Relaxed point defects in LiK3Si4 (P213)

Each is one defect in a periodic cell, named by the atoms that it adds and removes. Nearby atoms may have rearranged, and its site needn't be the most stable one. Unless it was free, the lattice is the bulk crystal's, which may come from another functional.

One Si vacancy (K24Li8Si31, charge -2), relaxed in r2SCAN:
63
Lattice="12.3674 0 0 0 12.3674 0 0 0 12.3674" pbc="T T T"
Si 2.221 1.446 0.243
Li 5.968 6.32 0.151
K 8.78 1.846 0.364
K 8.908 8.3 0.609
Si 3.479 7.354 0.767
Si 5.447 8.718 1.097
Si 0.155 2.197 1.311
K 4.682 12.077 1.802
K 0.356 8.73 1.886
K 5.32 3.417 1.963
Li 10.82 4.112 2.197
Si 1.44 0.361 2.279
Si 4.946 6.916 2.646
Si 3.611 8.891 2.588
K 10.43 11.781 2.608
K 1.932 5.353 3.416
Si 7.345 0.751 3.478
Si 8.836 2.607 3.587
K 7.886 5.795 3.634
Si 10.045 8.425 3.932
Li 2.362 10.956 4.017
Si 11.108 6.283 4.085
K 6.782 9.648 4.062
K 12.038 2.07 4.615
Si 6.894 2.614 4.964
Si 12.121 8.254 5.099
Si 8.745 1.103 5.418
K 3.431 1.916 5.398
K 3.552 7.916 5.79
Li 6.356 0.116 5.951
Si 10.087 7.301 6.053
Si 4.057 11.102 6.347
Li 0.125 5.933 6.357
K 9.98 10.606 6.507
K 9.627 4.058 6.796
Si 2.634 4.938 6.897
Si 6.034 10.07 7.319
Si 0.753 3.486 7.386
K 5.797 3.527 7.955
Li 8.103 8.112 8.111
K 0.619 8.901 8.301
Si 5.111 12.11 8.297
Si 3.937 10.03 8.477
Si 1.127 5.469 8.723
K 1.899 0.361 8.768
K 8.328 0.594 8.889
Si 2.598 3.62 8.884
K 4.098 6.769 9.658
Si 9.736 9.737 9.729
Si 11.313 11.535 9.725
K 10.618 6.521 9.931
Si 8.499 3.902 10.06
Si 7.341 5.994 10.118
K 11.769 2.555 10.375
K 6.533 9.982 10.622
Li 4.015 2.405 10.949
Si 6.385 4.008 11.165
Si 11.549 9.716 11.295
Si 9.753 11.307 11.547
K 2.579 10.378 11.761
K 1.769 4.733 12.061
Si 8.342 5.07 12.146
Li 12.349 12.301 12.333

One Si vacancy (K24Li8Si31, charge -4), relaxed in r2SCAN:
63
Lattice="12.3674 0 0 0 12.3674 0 0 0 12.3674" pbc="T T T"
Si 2.037 1.325 0.155
Li 5.988 6.413 0.154
K 8.581 1.745 0.336
K 8.844 8.306 0.592
Si 3.549 7.336 0.795
Si 5.41 8.885 0.999
Si 12.271 1.942 1.185
K 0.351 8.661 1.836
K 4.567 12.232 1.867
Li 10.751 4.071 1.993
Si 1.215 0.138 2.108
K 5.467 3.556 2.064
Si 5.115 7.049 2.61
Si 3.639 8.924 2.571
K 10.363 11.748 2.597
Si 7.333 0.813 3.529
K 2.064 5.593 3.531
Si 8.881 2.612 3.58
K 7.918 5.78 3.736
Si 10.079 8.334 3.946
K 6.823 9.739 3.974
Li 2.286 10.941 3.997
Si 11.146 6.199 4.154
K 12.158 2.248 4.473
Si 7.03 2.634 5.083
Si 12.156 8.206 5.104
Si 8.889 1.079 5.388
K 3.521 2.022 5.471
K 3.741 7.903 5.769
Li 6.434 0.135 5.93
Si 10.131 7.29 6.112
Si 4.102 11.12 6.215
Li 0.156 5.928 6.445
K 10.061 10.583 6.477
K 9.716 4.027 6.858
Si 2.647 5.061 7.053
Si 6.062 10.104 7.26
Si 0.835 3.496 7.374
K 5.774 3.536 8.012
Li 8.139 8.101 8.153
Si 5.092 12.159 8.173
K 0.633 8.809 8.311
Si 3.94 10.08 8.368
K 1.875 0.358 8.72
K 8.337 0.59 8.834
Si 1.044 5.396 8.878
Si 2.604 3.624 8.965
K 4.064 6.796 9.745
Si 9.698 9.686 9.68
Si 11.3 11.466 9.657
Si 8.42 3.898 10.102
K 10.615 6.481 10.133
Si 7.336 6.032 10.157
K 11.73 2.524 10.351
K 6.497 10.212 10.581
Li 4.016 2.327 11.08
Si 6.299 4.064 11.189
Si 11.507 9.653 11.242
Si 9.724 11.266 11.476
K 2.596 10.372 11.747
K 1.762 4.639 12.244
Si 8.285 5.042 12.194
Li 12.22 12.118 12.187

One Si vacancy (K24Li8Si31, charge -3, atomic moments summing to 0.3 μB), relaxed in r2SCAN:
63
Lattice="12.3674 0 0 0 12.3674 0 0 0 12.3674" pbc="T T T"
Li 5.976 6.342 0.149
Si 2.164 1.461 0.246
K 8.684 1.824 0.347
K 8.923 8.292 0.592
Si 3.508 7.351 0.748
Si 5.463 8.738 1.085
Si 0.065 2.134 1.324
K 4.705 12.12 1.738
K 5.352 3.412 1.928
K 0.358 8.673 1.872
Li 10.827 4.127 2.171
Si 1.402 0.345 2.264
Si 4.963 6.922 2.635
Si 3.622 8.895 2.565
K 10.413 11.77 2.609
K 1.933 5.361 3.414
Si 7.352 0.747 3.507
Si 8.846 2.596 3.596
K 7.889 5.779 3.627
Si 10.04 8.402 3.94
K 6.778 9.659 4.039
Li 2.381 10.958 3.981
Si 11.105 6.264 4.113
K 12.031 2.063 4.63
Si 6.91 2.615 4.985
Si 12.114 8.245 5.11
Si 8.762 1.109 5.448
K 3.453 1.913 5.396
K 3.548 7.912 5.764
Li 6.37 0.111 5.951
Si 10.081 7.303 6.077
Si 4.065 11.085 6.284
Li 0.132 5.934 6.376
K 9.977 10.599 6.519
K 9.637 4.056 6.815
Si 2.642 4.942 6.915
Si 6.026 10.061 7.294
Si 0.764 3.487 7.393
K 5.789 3.504 7.972
Li 8.108 8.12 8.151
Si 5.09 12.117 8.239
K 0.625 8.891 8.302
Si 3.923 10.046 8.436
Si 1.126 5.462 8.744
K 1.908 0.369 8.772
K 8.29 0.594 8.943
Si 2.604 3.618 8.906
K 4.109 6.782 9.668
Si 9.751 9.736 9.739
Si 11.329 11.537 9.721
K 10.63 6.513 9.98
Si 8.468 3.922 10.056
Si 7.356 6.046 10.121
K 11.751 2.563 10.394
K 6.519 10.091 10.624
Li 4.068 2.342 11.011
Si 6.353 4.059 11.141
Si 11.585 9.709 11.28
Si 9.781 11.294 11.557
K 2.621 10.405 11.756
K 1.752 4.732 12.081
Si 8.323 5.077 12.143
Li 12.339 12.268 12.316

One interstitial Si atom (K24Li8Si33, charge +2), relaxed in r2SCAN:
65
Lattice="12.3674 0 0 0 12.3674 0 0 0 12.3674" pbc="T T T"
K 7.919 1.569 0.245
Li 5.997 6.47 0.234
Si 3.636 1.038 0.503
K 8.831 8.295 0.694
Si 3.596 7.383 0.922
Si 0.071 2.165 0.982
Si 5.401 8.944 1.315
Si 1.511 0.23 1.543
Si 2.279 2.49 1.805
Li 10.019 4.348 1.836
K 0.392 8.505 1.772
K 5.651 3.617 2.168
K 10.276 11.754 2.561
Si 5.171 6.973 2.704
Si 3.595 8.741 2.852
K 4.405 11.814 3.113
Si 8.803 2.615 3.476
Si 7.3 0.793 3.558
K 2.203 5.688 3.672
Si 10.175 8.433 3.909
K 7.941 5.86 4.006
Si 11.224 6.284 4.069
K 7.043 9.713 4.152
K 12.02 2.623 4.299
Li 2.125 9.741 4.861
Si 7.085 2.631 5.124
Si 12.242 8.255 5.076
Si 8.953 1.102 5.31
K 3.695 2.164 5.73
Li 6.468 0.175 6.032
Si 10.222 7.336 6.049
K 4.47 7.7 6.019
Li 0.178 5.953 6.414
Si 4.122 11.13 6.362
K 10.146 10.631 6.491
K 9.728 4.064 6.849
Si 2.673 5.121 7.09
Si 0.885 3.487 7.209
Si 6.126 10.249 7.44
K 5.898 4.056 7.855
Li 8.133 8.166 8.184
K 1.695 0.246 8.295
K 0.689 8.717 8.371
Si 5.011 12.201 8.363
Si 3.966 10.052 8.483
K 8.306 0.64 8.752
Si 2.61 3.474 8.833
Si 1.046 5.262 8.857
Si 11.268 11.506 9.648
K 4.083 6.896 9.741
Si 9.73 9.719 9.737
K 11.448 2.637 9.991
Si 8.325 3.915 10.088
K 10.596 6.492 10.096
Li 4.47 2.029 10.176
Si 7.331 6.097 10.242
K 6.494 10.099 10.768
Si 6.198 4.156 11.175
Si 11.516 9.716 11.304
Si 9.708 11.325 11.502
K 2.741 10.225 11.714
Si 1.724 1.657 11.798
K 2.501 4.792 11.87
Li 12.098 12.12 11.973
Si 8.238 4.983 12.215

One interstitial Si atom (K24Li8Si33, charge -2), relaxed in r2SCAN:
65
Lattice="12.3674 0 0 0 12.3674 0 0 0 12.3674" pbc="T T T"
Si 1.849 0.863 0.026
Si 4.167 1.256 0.142
K 7.648 1.596 0.238
Li 6.017 6.373 0.223
K 8.743 8.392 0.487
Si 3.536 7.136 0.851
Si 5.341 8.723 1.201
Si 0.28 2.256 1.337
K 0.252 8.275 1.644
Li 10.432 3.783 1.674
Si 2.609 2.012 2.089
K 5.563 3.527 2.168
Si 1.077 0.149 2.287
Si 3.46 8.679 2.649
K 10.222 11.755 2.585
Si 5.015 6.881 2.75
K 4.429 11.794 2.76
K 2.031 5.261 3.393
Si 8.849 2.529 3.471
K 8.077 5.779 3.519
Si 7.323 0.726 3.623
Si 10.125 8.424 3.892
Si 11.26 6.323 4.119
Li 1.632 10.383 4.082
K 6.871 9.535 4.175
K 12.126 2.298 4.56
Si 12.222 8.358 5.035
Si 7.089 2.641 5.088
Si 8.945 1.128 5.385
K 3.601 2.053 5.612
K 3.61 7.999 5.857
Li 6.458 0.124 5.997
Si 10.22 7.39 6.056
Si 4.098 11.161 6.323
Li 0.231 6.027 6.402
K 10.131 10.664 6.491
K 9.794 4.095 6.784
Si 2.638 5.076 6.848
Si 0.854 3.536 7.421
Si 6.053 10.162 7.409
K 5.989 4.412 7.668
Si 5.098 12.241 8.249
Li 7.988 8.304 8.344
K 0.668 8.972 8.325
Si 3.928 10.178 8.504
K 8.364 0.722 8.736
Si 2.838 3.659 8.729
Si 1.283 5.459 8.832
K 1.962 0.458 9.083
Si 9.618 9.846 9.724
Si 11.28 11.563 9.698
K 4.158 6.966 9.791
K 10.715 6.585 9.898
Si 8.431 3.982 10.008
Li 4.707 2.238 10.184
Si 7.52 6.203 10.196
K 11.639 2.623 10.435
K 6.266 10.628 10.931
Si 6.293 4.3 11.044
Si 11.425 9.754 11.281
Si 9.668 11.424 11.506
K 2.676 10.229 11.921
K 2.584 4.211 11.965
Si 8.36 5.016 12.161
Li 12.067 12.165 12.242

One interstitial Si atom (K24Li8Si33, charge -1, atomic moments summing to 0.4 μB), relaxed in r2SCAN:
65
Lattice="12.3674 0 0 0 12.3674 0 0 0 12.3674" pbc="T T T"
Si 1.841 0.86 0.089
Si 4.134 1.249 0.112
K 7.684 1.602 0.231
Li 6.026 6.38 0.227
K 8.749 8.382 0.516
Si 3.542 7.128 0.853
Si 5.333 8.731 1.197
Si 0.302 2.272 1.298
K 0.243 8.225 1.629
Li 10.389 3.856 1.681
Si 2.578 2.007 2.088
K 5.586 3.538 2.152
Si 1.09 0.137 2.295
Si 3.452 8.674 2.648
K 10.201 11.721 2.609
Si 5.027 6.895 2.751
K 4.438 11.773 2.778
K 2.065 5.326 3.429
Si 8.843 2.53 3.458
Si 7.315 0.727 3.61
K 8.07 5.79 3.56
Si 10.13 8.418 3.886
Si 11.257 6.311 4.107
Li 1.645 10.319 4.095
K 6.875 9.528 4.191
K 12.103 2.307 4.544
Si 12.233 8.339 5.021
Si 7.088 2.639 5.078
Si 8.94 1.12 5.366
K 3.626 2.064 5.631
K 3.638 8.003 5.874
Li 6.46 0.127 6.003
Si 10.229 7.377 6.046
Li 0.235 6.021 6.399
Si 4.086 11.177 6.355
K 10.109 10.642 6.497
K 9.79 4.093 6.78
Si 2.647 5.076 6.849
Si 0.86 3.534 7.405
Si 6.052 10.182 7.428
K 6 4.412 7.666
K 0.679 8.972 8.317
Si 5.098 12.256 8.275
Li 7.973 8.298 8.355
Si 3.932 10.185 8.533
K 8.359 0.739 8.729
Si 2.836 3.654 8.724
Si 1.283 5.455 8.824
K 1.93 0.458 9.001
Si 9.624 9.853 9.741
Si 11.26 11.584 9.708
K 4.168 6.96 9.783
K 10.711 6.591 9.872
Si 8.437 3.983 10.011
Li 4.717 2.269 10.151
Si 7.526 6.201 10.212
K 11.624 2.673 10.385
K 6.29 10.597 10.93
Si 6.307 4.3 11.054
Si 11.428 9.764 11.29
Si 9.657 11.425 11.52
K 2.578 4.239 11.939
K 2.664 10.17 11.902
Si 8.375 5.014 12.169
Li 12.031 12.129 12.252

K in place of one Si atom (K25Li8Si31, charge +3), relaxed in r2SCAN:
64
Lattice="12.3674 0 0 0 12.3674 0 0 0 12.3674" pbc="T T T"
K 8.102 1.665 0.248
Li 5.976 6.438 0.312
K 8.759 8.291 0.735
Si 0.3 2 1.023
Si 3.535 7.135 1.045
Si 5.255 8.852 1.209
K 0.257 8.309 1.825
Li 9.985 4.44 1.86
Si 1.219 0.059 1.962
Si 2.254 2.086 2.25
K 5.6 3.654 2.236
K 10.136 11.66 2.645
Si 5.146 7.039 2.827
Si 3.485 8.733 2.789
K 4.406 11.868 2.849
Si 8.812 2.627 3.46
Si 7.243 0.862 3.577
K 2.18 5.59 3.749
K 7.931 5.883 4.04
Si 10.111 8.409 4.011
Si 11.201 6.284 4.167
K 6.892 9.69 4.183
K 11.953 2.746 4.365
Li 1.927 10.015 4.526
Si 12.215 8.279 5.143
Si 7.147 2.685 5.176
Si 8.963 1.107 5.287
K 3.784 2.259 5.7
Li 6.458 0.201 6.022
K 3.94 7.947 6.042
Si 10.219 7.326 6.154
Si 4.056 11.223 6.355
Li 0.198 5.971 6.511
K 10.063 10.627 6.521
K 9.795 4.016 6.903
Si 2.692 5.123 7.174
Si 0.909 3.501 7.27
K 6.076 4.895 7.477
Si 5.99 10.263 7.458
K 1.3 0.19 7.571
Li 8.183 8.189 8.173
Si 5.018 12.325 8.301
K 0.64 8.74 8.431
Si 3.833 10.271 8.564
K 8.364 0.614 8.728
Si 2.681 3.42 8.856
Si 1.103 5.224 8.971
Li 5.212 2.47 9.42
Si 9.789 9.758 9.714
Si 11.403 11.528 9.825
K 4.008 6.883 9.891
Si 8.189 3.941 9.985
K 10.59 6.483 10.057
K 11.458 2.657 10.192
Si 7.314 6.173 10.288
K 6.502 9.993 10.694
K 2.852 0.722 10.858
Si 6.136 4.24 11.207
Si 11.425 9.675 11.41
Si 9.631 11.319 11.485
K 2.436 9.774 11.853
K 2.385 4.446 12.065
Si 8.262 4.966 12.149
Li 11.904 12.058 12.301

K in place of one Si atom (K25Li8Si31, charge -1), relaxed in r2SCAN:
64
Lattice="12.3674 0 0 0 12.3674 0 0 0 12.3674" pbc="T T T"
Li 5.957 6.314 0.048
Si 2.093 1.335 0.097
K 8.992 1.912 0.301
K 8.916 8.22 0.626
Si 3.424 7.269 0.795
Si 5.389 8.662 1.024
Si 0.087 2.074 1.301
K 4.737 12.055 1.522
K 6.057 3.584 1.881
K 0.303 8.991 1.921
Si 1.355 0.122 2.1
Li 10.977 4.024 2.497
K 10.268 11.738 2.527
Si 4.99 6.869 2.598
Si 3.626 8.838 2.591
K 2.878 2.961 2.858
Si 7.282 0.781 3.428
Si 8.835 2.591 3.618
K 1.88 6.077 3.612
K 7.823 5.836 3.904
Si 9.942 8.462 3.941
Si 11.024 6.344 4.049
K 6.733 9.717 3.972
Li 2.538 11.004 4.008
K 12.045 1.565 4.719
Si 6.871 2.588 4.986
Si 12.019 8.301 5.102
Si 8.679 1.03 5.387
Li 6.324 0.052 5.947
K 3.906 7.832 5.851
K 3.566 1.871 6.011
Si 10.022 7.295 6.048
Li 0.044 5.95 6.332
Si 4.027 11.028 6.376
K 9.828 10.56 6.531
K 9.711 3.974 6.732
Si 2.599 4.988 6.87
Si 0.781 3.439 7.278
Si 6.044 10.043 7.304
K 5.831 3.817 7.854
Li 8.04 8.058 8.064
K 0.64 8.92 8.218
Si 5.1 12.042 8.311
Si 3.955 9.95 8.49
Si 1.036 5.402 8.669
Si 2.585 3.622 8.837
K 8.235 0.619 8.91
K 1.919 0.305 8.982
K 3.988 6.726 9.722
Si 9.688 9.7 9.689
Si 11.231 11.514 9.672
K 10.564 6.54 9.812
Si 8.493 3.93 9.944
Si 7.302 6.014 10.022
K 11.746 2.512 10.25
K 6.538 9.86 10.579
Li 4.003 2.531 10.995
Si 6.384 4.006 11.037
Si 11.516 9.674 11.221
Si 9.691 11.237 11.518
K 2.524 10.247 11.741
K 1.499 4.752 12.038
Si 8.323 5.092 12.025
Li 12.242 12.214 12.228

K in place of one Si atom (K25Li8Si31, charge +2, atomic moments summing to 0.3 μB), relaxed in r2SCAN:
64
Lattice="12.3674 0 0 0 12.3674 0 0 0 12.3674" pbc="T T T"
Li 11.891 12.162 0.001
K 8.037 1.625 0.268
Li 5.995 6.422 0.311
K 8.782 8.31 0.709
Si 3.559 7.157 1.004
Si 0.24 2.167 1.069
Si 5.302 8.837 1.234
Li 10.295 3.966 1.677
K 0.248 8.19 1.789
Si 1.204 0.111 2.075
Si 2.276 2.113 2.18
K 5.574 3.607 2.237
K 10.203 11.662 2.697
Si 5.115 7.016 2.84
Si 3.483 8.742 2.758
K 4.39 11.89 2.834
Si 8.825 2.56 3.482
Si 7.249 0.798 3.614
K 2.169 5.502 3.681
K 8.066 5.812 3.701
Si 10.139 8.399 4.004
Si 11.256 6.291 4.212
K 6.878 9.626 4.248
Li 1.748 10.215 4.242
K 11.999 2.587 4.386
Si 7.123 2.675 5.153
Si 12.233 8.316 5.163
Si 8.928 1.085 5.345
K 3.763 2.233 5.682
K 3.661 8.037 5.997
Li 6.442 0.194 6.07
Si 10.22 7.34 6.156
Si 4.059 11.249 6.396
Li 0.217 5.991 6.513
K 10.069 10.621 6.54
K 9.791 4.027 6.843
Si 2.7 5.103 7.122
Si 0.894 3.513 7.297
K 6.103 4.953 7.415
Si 5.95 10.229 7.506
K 1.294 0.187 7.578
Li 8.181 8.213 8.206
Si 5.007 12.308 8.372
K 0.609 8.773 8.477
Si 3.783 10.273 8.59
K 8.363 0.617 8.763
Si 2.706 3.447 8.842
Si 1.151 5.265 8.957
Li 5.176 2.452 9.436
Si 9.807 9.783 9.749
K 4.043 6.912 9.854
Si 11.393 11.576 9.87
Si 8.212 3.935 9.978
K 10.607 6.493 10.043
K 11.474 2.704 10.226
Si 7.344 6.161 10.304
K 6.491 10.03 10.722
K 2.644 0.811 10.954
Si 6.163 4.226 11.2
Si 11.451 9.725 11.448
Si 9.632 11.327 11.532
K 2.462 9.881 11.941
K 2.421 4.447 12.047
Si 8.294 4.934 12.165

K in place of one Si atom (K25Li8Si31, charge -2, atomic moments summing to 0.4 μB), relaxed in r2SCAN:
64
Lattice="12.3674 0 0 0 12.3674 0 0 0 12.3674" pbc="T T T"
Li 5.953 6.378 0.074
K 8.894 1.877 0.322
K 8.844 8.238 0.627
Si 3.48 7.286 0.828
Si 5.361 8.814 0.943
Si 12.32 1.931 1.207
K 4.712 12.169 1.519
K 0.315 8.896 1.89
K 6.048 3.687 2.045
Si 1.246 12.364 1.968
Li 11.004 3.97 2.494
K 10.259 11.699 2.502
Si 5.127 7.024 2.57
Si 3.656 8.909 2.574
K 2.707 2.838 2.734
Si 7.306 0.825 3.478
Si 8.913 2.584 3.649
K 2.037 6.082 3.699
Si 9.979 8.394 3.937
K 6.769 9.777 3.926
Li 2.532 11.04 3.949
K 7.848 5.818 3.987
Si 11.087 6.287 4.074
K 12.142 1.521 4.71
Si 7.029 2.572 5.115
Si 12.054 8.269 5.102
Si 8.829 0.962 5.363
K 3.982 7.86 5.824
Li 6.392 0.077 5.937
K 3.684 2.03 5.999
Si 10.065 7.256 6.062
Si 4.056 11.093 6.307
Li 0.082 5.94 6.383
K 9.864 10.504 6.506
K 9.779 3.936 6.774
Si 2.587 5.117 7.024
Si 0.839 3.472 7.282
Si 6.052 10.078 7.266
K 5.814 3.856 7.897
Li 8.023 8.057 8.066
K 0.643 8.847 8.235
Si 5.102 12.081 8.264
Si 3.943 9.996 8.416
K 8.26 0.623 8.841
Si 0.955 5.357 8.805
K 1.892 0.318 8.885
Si 2.579 3.646 8.908
Si 9.637 9.662 9.648
Si 11.22 11.441 9.622
K 3.955 6.767 9.769
K 10.507 6.514 9.856
Si 8.431 3.914 9.99
Si 7.265 6.013 10.059
K 11.717 2.482 10.244
K 6.506 9.96 10.532
Li 3.944 2.534 11.049
Si 6.331 4.025 11.109
Si 11.445 9.62 11.203
Si 9.65 11.225 11.451
K 2.499 10.249 11.71
K 1.464 4.744 12.137
Si 8.295 5.092 12.062
Li 12.147 12.108 12.129
Si 1.959 1.241 12.35

Li in place of one Si atom (K24Li9Si31, charge +3), loosely relaxed in r2SCAN:
64
Lattice="12.3674 0 0 0 12.3674 0 0 0 12.3674" pbc="T T T"
Si 2.028 1.192 0.075
K 7.754 1.474 0.272
Li 5.978 6.471 0.329
K 8.758 8.41 0.797
Si 0.169 2.242 1.031
Si 3.545 7.238 1.074
Si 5.293 8.924 1.268
Li 10.058 3.719 1.425
K 0.301 8.174 1.89
Si 2.184 2.297 2.105
K 5.575 3.657 2.273
K 10.269 11.718 2.651
K 4.227 12.01 2.72
Si 5.199 7.082 2.833
Si 3.529 8.787 2.866
Si 8.787 2.508 3.418
Si 7.219 0.756 3.63
K 8.14 5.812 3.765
K 2.271 5.654 3.898
Si 10.163 8.456 4.095
K 6.877 9.746 4.217
K 11.903 2.988 4.253
Si 11.321 6.383 4.327
Li 2.121 9.75 4.9
Si 7.136 2.684 5.115
Si 8.945 1.087 5.325
Si 12.211 8.429 5.327
K 3.706 2.276 5.692
Li 6.365 0.269 6.049
K 4.366 7.78 6.173
Si 10.236 7.374 6.251
Si 3.953 11.299 6.36
Li 0.217 6.019 6.635
K 9.674 10.535 6.684
K 0.766 0.03 6.978
K 9.75 4.095 6.967
Si 0.873 3.492 7.209
Si 2.753 5.012 7.392
Si 5.879 10.407 7.534
K 6.003 4.217 7.821
Si 4.843 0.08 8.32
Li 8.469 7.82 8.418
K 0.612 8.678 8.595
Si 3.684 10.348 8.557
K 8.269 0.689 8.791
Si 2.46 3.181 8.932
Si 1.011 5.092 9.037
Si 11.377 11.429 9.711
Li 2.524 0.421 9.794
K 4.092 7.038 9.882
Si 9.816 9.653 9.921
Li 4.702 2.227 10.025
K 11.54 2.495 10.095
Si 8.352 3.901 10.219
Si 7.378 6.092 10.35
K 10.733 6.403 10.549
K 6.496 10.073 10.699
Si 6.182 4.172 11.224
Si 9.712 11.44 11.491
Si 11.533 9.829 11.554
K 2.674 4.55 11.922
K 2.581 10.094 11.916
Li 12.094 12.326 11.978
Si 8.17 4.97 12.355

Li in place of one Si atom (K24Li9Si31, charge -1), relaxed in r2SCAN:
64
Lattice="12.3674 0 0 0 12.3674 0 0 0 12.3674" pbc="T T T"
Li 5.952 6.391 0.207
K 8.647 1.848 0.347
K 8.818 8.307 0.66
Si 3.5 7.28 0.881
Si 0.143 2.105 1.124
Si 5.365 8.809 1.152
K 0.322 8.682 1.85
Si 1.185 0.045 2.039
K 5.489 3.471 2.019
Si 2.348 2.185 2.167
Li 10.781 3.973 2.21
K 4.492 12.04 2.353
Si 5.036 6.978 2.721
Si 3.547 8.839 2.673
K 10.285 11.728 2.654
Si 7.338 0.797 3.533
K 2.073 5.387 3.535
Si 8.891 2.595 3.601
K 7.972 5.779 3.63
Si 10.097 8.401 3.955
Si 11.196 6.279 4.108
K 6.819 9.662 4.143
Li 1.906 10.722 4.119
K 12.202 2.026 4.454
Si 7.022 2.635 5.076
Si 12.185 8.267 5.109
Si 8.844 1.065 5.407
K 3.597 2.171 5.475
K 3.546 8.017 5.847
Li 6.38 0.202 6.003
Si 10.158 7.283 6.076
Si 4.044 11.241 6.349
Li 0.18 5.954 6.429
K 10.093 10.607 6.493
K 9.786 3.997 6.751
Si 2.668 5.078 7.068
Si 0.853 3.511 7.287
Si 5.989 10.221 7.401
K 5.942 4.338 7.663
Li 8.119 8.128 8.147
K 1.628 0.296 8.217
K 0.594 8.792 8.384
Si 4.989 12.23 8.361
Si 3.844 10.126 8.468
K 8.275 0.661 8.814
Si 2.643 3.494 8.863
Si 1.105 5.309 8.895
Si 9.699 9.732 9.702
Si 11.267 11.531 9.73
K 4.022 6.852 9.782
Li 4.69 2.138 10.003
Si 8.396 3.985 10.007
K 10.612 6.502 10.019
K 11.613 2.659 10.234
Si 7.333 6.134 10.156
K 6.469 10.067 10.67
Si 6.257 4.154 11.068
Si 11.455 9.692 11.301
Si 9.643 11.286 11.503
K 2.57 10.165 11.795
K 2.23 4.466 12.104
Si 8.255 5.065 12.136
Li 12.056 12.166 12.229
Li 2.148 1.169 12.292

Li in place of one Si atom (K24Li9Si31, charge +2, atomic moments summing to 0.3 μB), relaxed in r2SCAN:
64
Lattice="12.3674 0 0 0 12.3674 0 0 0 12.3674" pbc="T T T"
Si 2.187 1.102 0.183
K 7.794 1.479 0.281
Li 5.983 6.442 0.316
K 8.756 8.443 0.787
Si 3.541 7.193 1.049
Si 0.166 2.215 1.077
Si 5.288 8.876 1.256
Li 10.169 3.682 1.363
K 0.303 8.231 1.889
Si 2.123 2.138 2.238
K 5.495 3.596 2.228
K 10.363 11.825 2.659
K 4.236 11.962 2.684
Si 5.184 7.028 2.819
Si 3.525 8.738 2.851
Si 8.777 2.531 3.412
Si 7.209 0.776 3.627
K 8.145 5.807 3.7
K 2.226 5.607 3.818
Si 10.125 8.499 4.071
K 6.859 9.76 4.19
K 11.884 3.018 4.25
Si 11.31 6.438 4.295
Li 2.119 9.764 4.879
Si 7.113 2.716 5.097
Si 8.922 1.117 5.327
Si 12.174 8.491 5.299
K 3.663 2.279 5.623
Li 6.351 0.299 6.052
Si 10.218 7.406 6.221
K 4.383 7.79 6.158
Si 3.945 11.311 6.35
Li 0.232 6.062 6.581
K 9.635 10.558 6.687
K 0.805 0.063 7.018
K 9.744 4.124 6.98
Si 0.85 3.524 7.216
Si 2.713 5.059 7.247
Si 5.877 10.443 7.522
K 5.947 4.104 7.865
Si 4.806 0.105 8.321
Li 8.531 7.785 8.439
Si 3.688 10.344 8.543
K 0.596 8.703 8.566
K 8.268 0.691 8.822
Si 2.531 3.297 8.873
Si 1.045 5.175 8.984
Si 11.385 11.444 9.732
Li 2.55 0.496 9.877
K 4.032 6.892 9.89
Si 9.812 9.666 9.916
Li 4.587 2.233 10.225
K 11.64 2.513 10.156
Si 8.403 3.902 10.233
Si 7.403 6.084 10.339
K 10.785 6.393 10.619
K 6.484 10.016 10.672
Si 6.222 4.161 11.219
Si 11.542 9.816 11.536
Si 9.731 11.431 11.513
K 2.594 10.083 11.893
K 2.45 4.443 12.016
Li 12.191 12.303 12.045
Si 8.192 4.979 12.364

Si in place of one K atom (K23Li8Si33, charge +1), relaxed in r2SCAN:
64
Lattice="12.3674 0 0 0 12.3674 0 0 0 12.3674" pbc="T T T"
K 8.322 1.736 0.246
Li 5.978 6.426 0.214
Si 1.93 1.093 0.438
K 8.799 8.275 0.693
Si 3.483 7.235 0.888
Si 5.256 8.886 1.126
Si 12.333 2.217 1.187
K 0.255 8.334 1.739
K 5.602 3.641 2.128
Li 10.39 4.265 2.253
Si 2.124 2.399 2.374
Si 0.9 0.288 2.466
K 4.242 11.957 2.617
Si 5.094 7.041 2.683
Si 3.464 8.772 2.694
K 10.076 11.695 2.681
Si 7.107 0.855 3.428
Si 8.777 2.537 3.493
Si 0.023 2.247 3.575
K 2.074 5.596 3.702
K 7.893 5.857 3.981
Si 10.069 8.473 4.001
Si 11.148 6.344 4.093
K 6.866 9.777 4.058
Li 1.955 9.999 4.601
Si 6.989 2.64 5.071
Si 12.195 8.291 5.075
Si 8.697 0.951 5.248
K 3.556 2.184 5.618
K 4.173 7.841 5.908
Li 6.298 0.195 5.962
Si 10.21 7.324 6.115
K 10.17 3.717 6.316
Si 4.047 11.161 6.305
Li 0.21 5.996 6.476
K 10.204 10.687 6.522
Si 2.724 5.18 7.078
Si 0.951 3.553 7.239
Si 6.042 10.225 7.358
K 6.059 4.363 7.7
Li 8.178 8.179 8.101
K 1.683 0.329 8.288
Si 4.998 12.196 8.302
K 0.692 8.764 8.364
Si 3.9 10.085 8.443
K 8.294 0.696 8.724
Si 2.756 3.525 8.783
Si 1.182 5.304 8.927
Si 9.761 9.757 9.73
Li 4.734 2.108 9.843
K 4.07 6.887 9.785
Si 11.29 11.578 9.761
K 10.623 6.491 9.914
Si 8.413 3.984 10.042
K 11.663 2.7 10.145
Si 7.355 6.129 10.261
K 6.51 10.019 10.64
Si 6.279 4.126 11.141
Si 11.517 9.721 11.319
Si 9.665 11.289 11.543
K 2.618 10.2 11.679
K 2.635 4.348 11.961
Si 8.302 5.008 12.209
Li 12.007 12.121 12.214
